Relaxed structures from a DFT study of ZnEt2 adsorbed on fluorinated bixbyite Y2O3(111), with 3.1 bridging F per nm²

They can include metastable forms and reference structures, such as a clean host or a free molecule. Learned potentials proposed many of the starting structures, and made any amorphous part.

A slab (C4F12H10O66Y48Zn), relaxed in r2SCAN+rVV10 with the first 43 atoms held:
141
Lattice="14.9658 0 0 -7.4829 12.9608 0 0 0 33" pbc="T T F"
F 4.047 0.017 5.001
F 12.923 3.493 5
F 5.474 9.456 5.006
F 0.049 6.609 5.212
F -1.782 9.61 5.212
F 1.732 9.696 5.212
O 3.622 6.319 5.573
O -3.82 6.661 5.574
O 0.197 12.935 5.573
O 10.936 0.109 5.799
O 9.258 3.16 5.781
O 2.113 3.43 5.799
O 5.593 3.358 5.781
O 7.597 6.435 5.781
O 9.4 9.412 5.8
Y -1.974 5.538 6.064
Y 3.67 8.479 6.064
Y -1.698 11.896 6.064
Y 3.773 2.04 6.223
Y 7.346 2.067 6.154
Y 11.31 2.242 6.223
Y 9.499 5.325 6.154
Y 5.602 5.561 6.154
Y 7.366 8.671 6.223
Y 0 8.637 6.348
Y 1.764 5.469 6.401
Y -3.626 8.694 6.401
Y 1.86 11.75 6.401
Y 0.272 2.369 6.498
Y -5.563 11.536 6.499
Y 5.291 12.004 6.497
O 1.866 0.789 6.745
O 13.347 1.215 6.743
O 7.237 10.947 6.746
O 5.519 0.789 7.097
O 11.52 4.381 7.097
O -0.263 4.499 7.071
O 5.409 7.783 7.095
O 3.713 10.479 7.072
O -3.451 10.934 7.072
O -1.658 7.551 7.281
O 1.77 7.746 7.28
O -0.112 10.617 7.281
O 7.581 2.312 8.301
O 5.693 5.229 8.297
O 9.158 5.391 8.293
O 11.041 1.943 8.46
O 3.648 2.418 8.464
O 7.753 8.583 8.453
O 2.03 5.155 8.62
O -4.043 8.619 8.614
O 1.999 12.154 8.615
O 0.255 2.142 8.722
O -5.742 11.664 8.724
O 5.501 12.101 8.716
Y 2.118 0.927 9.097
Y 13.101 1.362 9.094
Y 7.233 10.655 9.096
Y 5.632 1.34 9.188
Y 10.991 4.207 9.184
Y 5.817 7.408 9.185
Y 0.003 4.329 9.304
Y 7.478 4.315 9.347
Y -3.733 10.776 9.312
Y 3.733 10.796 9.295
Y 9.321 7.299 9.436
Y 9.15 1.23 9.454
Y 3.964 4.428 9.456
Y 1.865 7.291 9.519
Y -2.125 7.688 9.511
Y 0.238 10.951 9.507
O -0.25 6.492 9.897
O 1.973 9.521 9.893
O -1.73 9.909 9.874
O 12.941 3.477 9.994
O 5.481 9.459 9.986
O -3.445 12.96 10.013
O 7.206 0.076 10.184
O 11.294 6.204 10.159
O 3.923 6.687 10.17
O 5.777 3.229 10.367
O 9.281 3.394 10.369
O 7.371 6.323 10.366
O 13.2 0.875 11.327
O 1.662 1.081 11.336
O 7.607 10.984 11.326
O 0.273 4.148 11.53
O 3.439 4.257 11.549
O 9.424 7.852 11.506
O 3.782 11.131 11.502
O 9.568 0.849 11.556
O -3.993 10.626 11.568
O 1.623 7.452 11.827
O -1.903 7.824 11.837
O 0.218 10.7 11.823
Y -0.254 6.274 12.134
Y 2.183 9.657 12.138
Y -1.89 10.011 12.132
Y -1.753 3.166 12.201
Y 5.617 9.854 12.191
Y -3.881 12.893 12.2
Y 7.485 12.953 12.259
Y 7.648 0.003 12.396
Y 3.63 6.416 12.4
Y -3.796 6.583 12.4
Y 11.336 0.145 12.544
Y 9.377 3.079 12.518
Y 5.452 3.331 12.517
Y 7.611 6.573 12.516
Y 1.961 3.094 12.552
Y 9.165 9.688 12.553
O 7.368 2.222 12.828
O -2.105 5.204 12.806
O 4.007 8.558 12.81
O 9.364 5.272 12.873
O 5.686 5.497 12.881
O -1.928 12.164 12.935
O 3.812 1.954 13.047
O 7.265 8.672 13.046
O 11.368 2.305 13.055
F -0.048 2.029 13.397
F 5.755 11.895 13.402
F -5.691 11.985 13.399
F 2.079 11.94 13.516
F 1.951 5.186 13.585
H 0.127 8.63 13.576
F -4.227 8.485 13.692
H -2.26 9.021 14.471
C -0.126 8.67 14.646
Zn -1.138 11.497 14.737
H 7.92 0.636 14.935
C -1.38 9.515 14.906
H 5.455 1.416 15.042
H -0.232 7.628 14.982
H 0.756 9.073 15.154
C 7.156 0.137 15.548
C 6.073 1.161 15.909
H -1.602 9.462 15.978
H 6.493 2.092 16.306
H 0.223 12.791 16.444
H 5.392 0.769 16.67

A slab (C4F12H10O66Y48Zn), relaxed in r2SCAN+rVV10 with the first 43 atoms held:
141
Lattice="14.9658 0 0 -7.4829 12.9608 0 0 0 33" pbc="T T F"
F 4.047 0.017 5.001
F 12.923 3.493 5
F 5.474 9.456 5.006
F 0.049 6.609 5.212
F -1.782 9.61 5.212
F 1.732 9.696 5.212
O 3.622 6.319 5.573
O -3.82 6.661 5.574
O 0.197 12.935 5.573
O 10.936 0.109 5.799
O 9.258 3.16 5.781
O 2.113 3.43 5.799
O 5.593 3.358 5.781
O 7.597 6.435 5.781
O 9.4 9.412 5.8
Y -1.974 5.538 6.064
Y 3.67 8.479 6.064
Y -1.698 11.896 6.064
Y 3.773 2.04 6.223
Y 7.346 2.067 6.154
Y 11.31 2.242 6.223
Y 9.499 5.325 6.154
Y 5.602 5.561 6.154
Y 7.366 8.671 6.223
Y 0 8.637 6.348
Y 1.764 5.469 6.401
Y -3.626 8.694 6.401
Y 1.86 11.75 6.401
Y 0.272 2.369 6.498
Y -5.563 11.536 6.499
Y 5.291 12.004 6.497
O 1.866 0.789 6.745
O 13.347 1.215 6.743
O 7.237 10.947 6.746
O 5.519 0.789 7.097
O 11.52 4.381 7.097
O -0.263 4.499 7.071
O 5.409 7.783 7.095
O 3.713 10.479 7.072
O -3.451 10.934 7.072
O -1.658 7.551 7.281
O 1.77 7.746 7.28
O -0.112 10.617 7.281
O 7.581 2.311 8.301
O 5.693 5.229 8.297
O 9.158 5.39 8.293
O 11.041 1.942 8.46
O 3.648 2.418 8.464
O 7.753 8.583 8.453
O 2.03 5.155 8.62
O -4.043 8.619 8.614
O 1.999 12.154 8.615
O 0.255 2.142 8.722
O -5.742 11.664 8.724
O 5.501 12.101 8.716
Y 2.118 0.927 9.097
Y 13.101 1.362 9.094
Y 7.233 10.655 9.096
Y 5.632 1.339 9.188
Y 10.991 4.207 9.184
Y 5.818 7.407 9.185
Y 0.003 4.329 9.304
Y 7.478 4.314 9.347
Y -3.733 10.776 9.312
Y 3.734 10.796 9.294
Y 9.321 7.299 9.435
Y 9.15 1.229 9.455
Y 3.964 4.428 9.456
Y 1.865 7.291 9.52
Y -2.126 7.688 9.51
Y 0.238 10.95 9.507
O -0.25 6.492 9.897
O 1.973 9.521 9.893
O -1.73 9.909 9.873
O 12.941 3.477 9.994
O 5.481 9.459 9.986
O -3.445 12.959 10.014
O 7.206 0.076 10.185
O 11.294 6.204 10.158
O 3.923 6.687 10.17
O 5.777 3.229 10.367
O 9.281 3.393 10.369
O 7.371 6.323 10.366
O 13.2 0.874 11.327
O 1.663 1.081 11.336
O 7.607 10.983 11.326
O 0.273 4.148 11.53
O 3.439 4.256 11.549
O 9.424 7.852 11.506
O 3.783 11.131 11.501
O 9.568 0.848 11.557
O -3.993 10.626 11.568
O 1.624 7.452 11.827
O -1.904 7.824 11.836
O 0.218 10.7 11.823
Y -0.254 6.274 12.134
Y 2.183 9.658 12.139
Y -1.89 10.01 12.132
Y -1.753 3.166 12.201
Y 5.618 9.854 12.19
Y -3.881 12.892 12.201
Y 7.486 12.953 12.259
Y 7.648 0.002 12.397
Y 3.63 6.416 12.4
Y -3.796 6.582 12.4
Y 11.336 0.145 12.544
Y 9.376 3.078 12.518
Y 5.452 3.331 12.516
Y 7.611 6.572 12.515
Y 1.961 3.094 12.552
Y 9.165 9.687 12.553
O 7.367 2.221 12.828
O -2.106 5.204 12.806
O 4.008 8.558 12.81
O 9.364 5.272 12.873
O 5.686 5.497 12.881
O -1.928 12.163 12.936
O 3.812 1.953 13.047
O 7.265 8.671 13.046
O 11.367 2.305 13.055
F -0.048 2.029 13.397
F 5.755 11.895 13.402
F -5.691 11.985 13.399
F 2.08 11.934 13.514
F 1.952 5.186 13.584
H 0.122 8.63 13.566
F -4.229 8.482 13.693
H -2.262 9.018 14.471
C -0.128 8.664 14.637
Zn -1.135 11.492 14.737
H 7.926 0.631 14.931
C -1.38 9.51 14.903
H 5.466 1.416 15.046
H -0.235 7.62 14.967
H 0.755 9.063 15.145
C 7.164 0.131 15.546
C 6.083 1.157 15.911
H -1.598 9.455 15.977
H 6.506 2.085 16.311
H 0.234 12.784 16.439
H 5.403 0.765 16.672

A slab (C4F12H10O66Y48Zn), relaxed in r2SCAN+rVV10 with the first 43 atoms held:
141
Lattice="14.9658 0 0 -7.4829 12.9608 0 0 0 33" pbc="T T F"
F 4.047 0.017 5.001
F 12.923 3.493 5
F 5.474 9.456 5.006
F 0.049 6.609 5.212
F -1.782 9.61 5.212
F 1.732 9.696 5.212
O 3.622 6.319 5.573
O -3.82 6.661 5.574
O 0.197 12.935 5.573
O 10.936 0.109 5.799
O 9.258 3.16 5.781
O 2.113 3.43 5.799
O 5.593 3.358 5.781
O 7.597 6.435 5.781
O 9.4 9.412 5.8
Y -1.974 5.538 6.064
Y 3.67 8.479 6.064
Y -1.698 11.896 6.064
Y 3.773 2.04 6.223
Y 7.346 2.067 6.154
Y 11.31 2.242 6.223
Y 9.499 5.325 6.154
Y 5.602 5.561 6.154
Y 7.366 8.671 6.223
Y 0 8.637 6.348
Y 1.764 5.469 6.401
Y -3.626 8.694 6.401
Y 1.86 11.75 6.401
Y 0.272 2.369 6.498
Y -5.563 11.536 6.499
Y 5.291 12.004 6.497
O 1.866 0.789 6.745
O 13.347 1.215 6.743
O 7.237 10.947 6.746
O 5.519 0.789 7.097
O 11.52 4.381 7.097
O -0.263 4.499 7.071
O 5.409 7.783 7.095
O 3.713 10.479 7.072
O -3.451 10.934 7.072
O -1.658 7.551 7.281
O 1.77 7.746 7.28
O -0.112 10.617 7.281
O 7.581 2.311 8.301
O 5.693 5.229 8.297
O 9.158 5.39 8.293
O 11.041 1.943 8.46
O 3.648 2.417 8.464
O 7.753 8.583 8.453
O 2.03 5.155 8.62
O -4.044 8.619 8.614
O 1.999 12.153 8.616
O 0.255 2.143 8.723
O -5.742 11.664 8.725
O 5.5 12.102 8.716
Y 2.118 0.927 9.097
Y 13.101 1.363 9.094
Y 7.233 10.655 9.096
Y 5.633 1.338 9.188
Y 10.991 4.207 9.184
Y 5.817 7.407 9.185
Y 0.003 4.329 9.305
Y 7.478 4.314 9.346
Y -3.733 10.776 9.313
Y 3.733 10.796 9.295
Y 9.32 7.299 9.435
Y 9.15 1.229 9.455
Y 3.964 4.427 9.455
Y 1.864 7.291 9.519
Y -2.126 7.688 9.51
Y 0.238 10.951 9.508
O -0.25 6.492 9.897
O 1.973 9.52 9.894
O -1.73 9.909 9.872
O 12.941 3.478 9.994
O 5.48 9.459 9.986
O -3.445 12.96 10.015
O 7.207 0.075 10.187
O 11.293 6.204 10.158
O 3.923 6.687 10.17
O 5.778 3.227 10.366
O 9.281 3.394 10.369
O 7.371 6.323 10.365
O 13.201 0.876 11.327
O 1.664 1.082 11.337
O 7.606 10.984 11.326
O 0.274 4.151 11.532
O 3.439 4.254 11.548
O 9.423 7.853 11.504
O 3.781 11.131 11.502
O 9.569 0.851 11.557
O -3.993 10.626 11.57
O 1.623 7.45 11.828
O -1.905 7.824 11.836
O 0.218 10.698 11.825
Y -0.257 6.277 12.133
Y 2.183 9.655 12.138
Y -1.89 10.009 12.13
Y -1.752 3.168 12.201
Y 5.617 9.855 12.191
Y -3.882 12.895 12.202
Y -7.48 12.953 12.259
Y 7.653 0.001 12.402
Y 3.63 6.415 12.401
Y -3.798 6.582 12.4
Y 11.338 0.147 12.543
Y 9.377 3.079 12.518
Y 5.451 3.329 12.515
Y 7.61 6.572 12.515
Y 1.962 3.095 12.554
Y 9.163 9.687 12.553
O 7.369 2.223 12.834
O -2.107 5.205 12.805
O 4.008 8.557 12.809
O 9.363 5.272 12.872
O 5.686 5.495 12.881
O -1.926 12.167 12.932
O 7.263 8.671 13.045
O 3.812 1.954 13.053
O 11.368 2.307 13.055
F -0.048 2.03 13.397
F 5.755 11.896 13.402
F -5.691 11.986 13.399
F 2.079 11.942 13.511
F 1.961 5.182 13.589
H 0.12 8.629 13.591
F -4.242 8.475 13.697
H -2.277 9.007 14.463
C -0.143 8.671 14.659
Zn -1.153 11.495 14.717
H 7.661 0.806 14.927
C -1.405 9.512 14.9
H -0.246 7.631 14.998
H 0.731 9.083 15.173
C 7.279 0.018 15.592
H -1.635 9.468 15.972
H 1.716 12.045 16.017
H 6.487 0.543 16.146
C 0.902 12.536 16.554
H 8.819 0.414 17.109
H 0.528 11.824 17.295

A slab (C4F12H10O66Y48Zn), relaxed in r2SCAN+rVV10 with the first 43 atoms held:
141
Lattice="14.9658 0 0 -7.4829 12.9608 0 0 0 33" pbc="T T F"
F 4.047 0.017 5.001
F 12.923 3.493 5
F 5.474 9.456 5.006
F 0.049 6.609 5.212
F -1.782 9.61 5.212
F 1.732 9.696 5.212
O 3.622 6.319 5.573
O -3.82 6.661 5.574
O 0.197 12.935 5.573
O 10.936 0.109 5.799
O 9.258 3.16 5.781
O 2.113 3.43 5.799
O 5.593 3.358 5.781
O 7.597 6.435 5.781
O 9.4 9.412 5.8
Y -1.974 5.538 6.064
Y 3.67 8.479 6.064
Y -1.698 11.896 6.064
Y 3.773 2.04 6.223
Y 7.346 2.067 6.154
Y 11.31 2.242 6.223
Y 9.499 5.325 6.154
Y 5.602 5.561 6.154
Y 7.366 8.671 6.223
Y 0 8.637 6.348
Y 1.764 5.469 6.401
Y -3.626 8.694 6.401
Y 1.86 11.75 6.401
Y 0.272 2.369 6.498
Y -5.563 11.536 6.499
Y 5.291 12.004 6.497
O 1.866 0.789 6.745
O 13.347 1.215 6.743
O 7.237 10.947 6.746
O 5.519 0.789 7.097
O 11.52 4.381 7.097
O -0.263 4.499 7.071
O 5.409 7.783 7.095
O 3.713 10.479 7.072
O -3.451 10.934 7.072
O -1.658 7.551 7.281
O 1.77 7.746 7.28
O -0.112 10.617 7.281
O 7.579 2.319 8.3
O 5.696 5.233 8.3
O 9.16 5.405 8.298
O 11.038 1.946 8.459
O 3.651 2.42 8.463
O 7.753 8.583 8.459
O 2.034 5.15 8.618
O -4.047 8.617 8.617
O 2.006 12.151 8.614
O 0.251 2.143 8.72
O -5.747 11.665 8.722
O 5.502 12.101 8.718
Y 2.118 0.93 9.1
Y 13.097 1.364 9.093
Y 7.233 10.656 9.095
Y 5.633 1.334 9.189
Y 10.986 4.205 9.184
Y 5.816 7.41 9.188
Y 0.003 4.325 9.306
Y 7.479 4.319 9.348
Y -3.739 10.784 9.307
Y 3.737 10.8 9.299
Y 9.145 1.228 9.456
Y 3.969 4.422 9.457
Y 1.866 7.277 9.514
Y 9.321 7.306 9.457
Y -2.124 7.692 9.505
Y 0.251 10.948 9.497
O -0.247 6.491 9.889
O 1.989 9.501 9.88
O -1.728 9.917 9.855
O 4.031 0.001 10.005
O 12.939 3.481 9.991
O 5.479 9.462 9.994
O 7.209 0.065 10.171
O 11.29 6.205 10.16
O 3.923 6.682 10.174
O 5.789 3.223 10.376
O 9.274 3.398 10.374
O 7.377 6.335 10.377
O 13.184 0.878 11.323
O 1.648 1.097 11.325
O 7.61 10.975 11.33
O 9.558 0.855 11.547
O 0.27 4.153 11.536
O 3.443 4.247 11.545
O 3.759 11.123 11.523
O 9.446 7.86 11.553
O -4.012 10.622 11.553
O 1.616 7.44 11.848
O -1.898 7.826 11.815
O 0.249 10.676 11.799
Y -0.268 6.277 12.129
Y 2.184 9.616 12.113
Y -1.881 10.041 12.091
Y 14.962 0.002 12.247
Y -1.758 3.158 12.197
Y 5.616 9.855 12.201
Y -3.86 12.887 12.211
Y 3.64 6.394 12.407
Y -3.784 6.574 12.38
Y 0.119 12.922 12.402
Y 9.362 3.062 12.523
Y 5.455 3.312 12.525
Y 7.614 6.574 12.528
Y 11.307 0.151 12.55
Y 1.963 3.087 12.554
Y 9.158 9.721 12.559
O -2.118 5.194 12.795
O 4.019 8.539 12.807
O -1.921 12.157 12.836
O 7.362 2.19 12.888
O 9.367 5.272 12.88
O 5.694 5.483 12.889
O 3.808 1.956 13.058
O 11.358 2.309 13.06
O 7.274 8.68 13.064
F -0.058 2.026 13.396
F 5.749 11.897 13.395
F -5.71 12.005 13.371
F 2 5.163 13.609
F 2.011 12.064 13.585
F -4.037 8.571 13.707
H -0.441 9.511 13.959
H -1.506 7.101 14.39
H 0.195 7.33 14.877
C -0.994 9.19 14.855
C -0.838 7.675 15.04
Zn -2.83 9.859 15.174
H -3.911 12.805 15.334
H -5.248 10.594 15.412
H -0.436 9.707 15.647
C -4.337 10.755 16.001
H -1.093 7.367 16.057
C -4.141 12.254 16.25
H -5.03 12.718 16.689
H -3.31 12.438 16.935
H -4.532 10.246 16.953
